Crystal record: Sc4LiMg (P-1)

Sc4LiMg was derived from Sc2Zn (Cmcm; itself a constructed crystal) by replacing Zn by Mg, then replacing 50% of the Mg by Li in an ordered pattern.

How was it computed?
We optimised the atoms and lattice with plane-wave r2SCAN in our DFT code, keeping the symmetry. For comparison we relaxed it with the hybrid HSE06 (our DFT code) and PBEsol (our DFT code).

Computing times, on virtual CPUs of a shared AMD EPYC server
Method | k-points | One run
r2SCAN (our DFT code) | 6×6×4 | 2.4 min on 1 CPU
PBEsol (our DFT code) | 6×6×4 | 98 s on 1 CPU
mBEEF (VASP) | 6×6×4 | not given
r2SCAN+D3(BJ) (our DFT code) | 6×6×4 | 2 min on 1 CPU
HSE06 (our DFT code) | 6×6×4 | 3.8 min on 16 CPUs
One run is the wall time to compute the 12-atom cell from scratch, at fixed geometry with those k-points, plus any analysis of its bands, orbitals and charges, which differs between methods.

HSE06 tends to make a metal's bands too wide and its moments too large, so a GGA is often nearer to measurement. The density of states is a broadened average over interpolated bands, and can be 20% or more from the value at the Fermi level itself.

Where are the atoms?
The crystal is triclinic (P-1). Its primitive cell in POSCAR format:
Sc4LiMg
1.0
-3.3686 -0.2984 5.2009
-3.3707 0.2953 -5.2024
-1.6886 -8.0301 0.4722
Sc Li Mg
8 2 2
Direct
0.8975 0.1955 0.8067
0.4012 0.7014 0.806
0.6025 0.3045 0.1933
0.0988 0.7986 0.194
0.7705 0.0103 0.4515
0.2608 0.5069 0.4546
0.7295 0.4897 0.5485
0.2392 0.9931 0.5454
0.1146 0.3206 0.1306
0.3854 0.1794 0.8694
0.6105 0.8222 0.1345
0.8895 0.6778 0.8655

What does the calculation predict?
Property | Method and value
Formation energy (eV/atom) | r2SCAN gives 0.041, HSE06 gives 0.030, PBEsol gives 0.051
Volume per atom (Å³) | r2SCAN gives 23.38, HSE06 gives 23.47, PBEsol gives 22.46
Bulk modulus (GPa) | PBEsol gives 47
Density of states within 0.4 eV of E_F (states/eV per atom) | r2SCAN gives 1.15, HSE06 gives 0.85, PBEsol gives 1.23

It has no band gap in r2SCAN, and the states at the Fermi level are mainly Sc d. It has none in HSE06 either. The machine-learned potential SevenNet-l3i5 has no result, as it relaxes the crystal to another structure.

What is known of its stability?
At 0 K, r2SCAN finds no imaginary vibration at the zone centre. In r2SCAN it is unstable against its elements.